Relaxed surfaces of InN (P63mc)

Miller indices refer to the conventional cell with roughly a = 3.5 Å, c = 5.7 Å. A slab's termination, or an adsorbate's site, needn't be the most stable one. Unless it was free, the lattice is the bulk crystal's, which may come from another functional.

A (10-10) slab with N added as an adsorbate (12 In and 13 N atoms), relaxed in RPBE with the first 12 atoms held:
25
Lattice="3.6108 5.8361 0 -3.6108 5.8361 0 0 0 21.6364" pbc="T T F"
N -1.805 8.034 5.901
N 1.805 8.034 5.901
In -1.805 5.982 6.22
In 1.805 5.982 6.22
In 0 2.87 6.84
In 0 8.706 6.84
N 0 5.064 6.962
N 0 10.901 6.962
N 0 2.166 9.025
N 0 8.002 9.025
In 0 5.798 9.131
In 0 11.635 9.131
In -1.809 8.695 10.027
In 1.809 8.695 10.027
N -1.801 5.074 10.13
N 1.801 5.074 10.13
N -1.836 7.999 12.217
N 1.836 7.999 12.217
In -1.832 5.813 12.259
In 1.832 5.813 12.259
In 0 8.877 12.912
In 0 3.23 13.072
N 0 10.938 13.264
N 0 6.879 16.501
N 0 6.04 17.222

A (10-14) slab (32 In and 32 N atoms), relaxed in r2SCAN with the first 24 atoms held:
64
Lattice="7.0951 0 0 0 13.556 0 0 0 24.2824" pbc="T T F"
N 1.774 11.033 10.435
N 5.321 11.033 10.435
In 0 12.253 10.628
In 3.548 12.253 10.628
In 1.774 4.546 11.061
In 5.321 4.546 11.061
N 1.774 2.398 11.299
N 5.321 2.398 11.299
N 0 8.248 11.731
N 3.548 8.248 11.731
In 1.774 9.467 11.925
In 5.321 9.467 11.925
In 0 1.761 12.357
In 3.548 1.761 12.357
N 0 13.169 12.596
N 3.548 13.169 12.596
N 1.774 5.462 13.028
N 5.321 5.462 13.028
In 0 6.682 13.222
In 3.548 6.682 13.222
In 1.774 12.532 13.654
In 5.321 12.532 13.654
N 1.774 10.384 13.893
N 5.321 10.384 13.893
In 0.369 12.783 7.296
In 3.179 12.778 7.298
N 3.559 10.799 7.505
N 7.081 10.805 7.516
N 1.774 3.135 7.836
N 5.323 3.11 7.83
In 3.554 4.09 8.217
In 7.09 4.092 8.219
In 1.773 10.008 8.364
In 5.319 10.073 8.367
N 1.773 7.967 8.793
N 5.32 8.02 8.836
N 3.543 0.325 9.15
N 0.007 0.326 9.154
In 1.775 1.543 9.272
In 5.322 1.501 9.256
In 0 7.375 9.69
In 3.546 7.369 9.685
N 3.549 5.204 10.059
N 7.094 5.207 10.06
N 0.001 2.623 14.351
N 3.548 2.702 14.437
In 1.754 3.843 14.39
In 5.342 3.843 14.388
In 0 9.742 14.917
In 3.547 9.675 14.914
N 0 7.645 15.177
N 3.547 7.517 15.267
In 0 0.942 15.611
N 1.811 13.466 15.725
N 5.285 13.466 15.724
In 3.548 1.17 15.984
N 0.585 4.957 16.233
N 6.513 4.957 16.234
In 1.726 7.185 16.47
In 5.369 7.186 16.467
N 0 10.634 16.918
N 3.548 10.578 16.911
In 1.789 11.621 16.884
In 5.306 11.621 16.885

A (10-14) slab (32 In and 32 N atoms), relaxed in r2SCAN with the first 24 atoms held:
64
Lattice="7.0951 0 0 0 13.556 0 0 0 24.7147" pbc="T T F"
N 0 13.169 10.628
N 3.548 13.169 10.628
N 1.774 5.462 11.061
N 5.321 5.462 11.061
In 0 6.682 11.254
In 3.548 6.682 11.254
In 1.774 12.532 11.686
In 5.321 12.532 11.686
N 1.774 10.384 11.925
N 5.321 10.384 11.925
N 0 2.677 12.357
N 3.548 2.677 12.357
In 1.774 3.897 12.551
In 5.321 3.897 12.551
In 0 9.747 12.983
In 3.548 9.747 12.983
N 0 7.598 13.222
N 3.548 7.598 13.222
N 1.774 13.448 13.654
N 5.321 13.448 13.654
In 0 1.112 13.848
In 3.548 1.112 13.848
In 1.774 6.961 14.28
In 5.321 6.961 14.28
N 0 0.397 7.249
In 1.883 1.243 7.541
In 5.212 1.243 7.541
In 0 7.256 7.797
In 3.548 7.273 7.825
N 0 5.208 8.114
N 3.548 5.225 8.111
N 1.746 11.086 8.506
N 5.349 11.086 8.506
In 0 12.228 8.553
In 3.548 12.015 8.738
In 1.776 4.573 9.012
In 5.319 4.573 9.012
N 1.793 2.412 9.348
N 5.302 2.412 9.348
N 0 8.262 9.777
N 3.548 8.284 9.789
In 1.757 9.493 9.87
In 5.338 9.493 9.87
In 0 1.738 10.334
In 3.548 1.775 10.409
N 1.821 4.822 14.587
N 5.274 4.822 14.587
In 1.775 11.827 14.958
In 5.32 11.827 14.958
N 0 10.706 15.104
N 3.548 10.704 15.104
In 0 4.124 15.374
In 3.548 4.214 15.746
N 3.548 1.825 15.757
N 0 2.099 16.125
N 1.773 7.867 16.262
N 5.322 7.867 16.262
In 0 8.868 16.259
In 3.548 8.867 16.27
In 1.967 2.165 17.174
In 5.128 2.165 17.174
N 3.548 3.582 17.872
N 0.547 11.24 19.263
N 6.548 11.24 19.263

A (10-16) slab (48 In and 48 N atoms), relaxed in r2SCAN with the first 36 atoms held:
96
Lattice="7.0951 0 0 0 19.3013 0 0 0 25.3218" pbc="T T F"
N 1.774 7.226 10.813
N 5.321 7.226 10.813
In 1.774 9.387 10.865
In 5.321 9.387 10.865
N 1.774 15.899 11.117
N 5.321 15.899 11.117
In 0 17.082 11.473
In 3.548 17.082 11.473
N 0 4.292 11.724
N 3.548 4.292 11.724
In 0 6.453 11.776
In 3.548 6.453 11.776
N 0 12.965 12.028
N 3.548 12.965 12.028
In 1.774 14.148 12.383
In 5.321 14.148 12.383
N 1.774 1.358 12.635
N 5.321 1.358 12.635
In 1.774 3.519 12.687
In 5.321 3.519 12.687
N 1.774 10.031 12.938
N 5.321 10.031 12.938
In 0 11.213 13.294
In 3.548 11.213 13.294
N 0 17.725 13.546
N 3.548 17.725 13.546
In 0 0.585 13.598
In 3.548 0.585 13.598
N 0 7.097 13.849
N 3.548 7.097 13.849
In 1.774 8.279 14.205
In 5.321 8.279 14.205
N 1.774 14.791 14.456
N 5.321 14.791 14.456
In 1.774 16.952 14.509
In 5.321 16.952 14.509
N 1.774 18.958 7.076
N 1.774 8.425 7.509
N 5.321 8.446 7.493
In 1.774 1.588 7.607
In 0.003 9.297 7.999
In 3.544 9.297 7.999
N 3.562 16.024 8.131
N 7.08 16.024 8.131
In 0.187 18.022 8.215
In 3.361 18.022 8.215
N 3.549 5.493 8.477
N 7.093 5.493 8.477
In 1.774 6.565 8.619
In 5.321 6.584 8.588
In 1.774 15.178 8.909
In 5.321 15.208 8.94
N 1.774 13.116 9.115
N 5.321 13.138 9.156
N 5.321 2.483 9.287
N 1.774 2.58 9.365
In 3.652 3.746 9.581
In 6.991 3.746 9.581
In 0.001 12.354 9.875
In 3.547 12.354 9.875
N 0.001 10.198 9.979
N 3.547 10.198 9.979
N 0.001 18.879 10.209
N 3.546 18.879 10.209
In 5.321 0.797 10.496
In 1.774 0.739 10.601
N 5.321 4.121 14.77
N 1.774 4.167 14.793
In 3.566 5.321 15.156
In 7.077 5.321 15.156
In 0.002 14.036 15.414
In 3.546 14.036 15.414
N 0.007 11.871 15.456
N 3.54 11.871 15.456
N 0.016 1.234 15.709
N 3.531 1.234 15.709
In 1.774 2.414 15.919
In 5.321 2.439 16.163
In 1.774 11.007 16.177
In 5.321 11.039 16.173
N 1.774 8.924 16.435
N 5.321 8.968 16.433
N 1.774 17.604 16.744
N 5.321 17.619 16.728
In 0.004 18.755 16.786
In 3.544 18.755 16.786
In 3.557 7.9 17.05
In 7.085 7.9 17.05
N 3.599 5.897 17.256
N 7.044 5.897 17.256
N 3.551 14.626 17.517
N 7.092 14.626 17.517
In 1.774 15.631 17.644
In 5.321 15.645 17.637
In 5.321 4.883 17.979
N 5.321 2.852 18.196
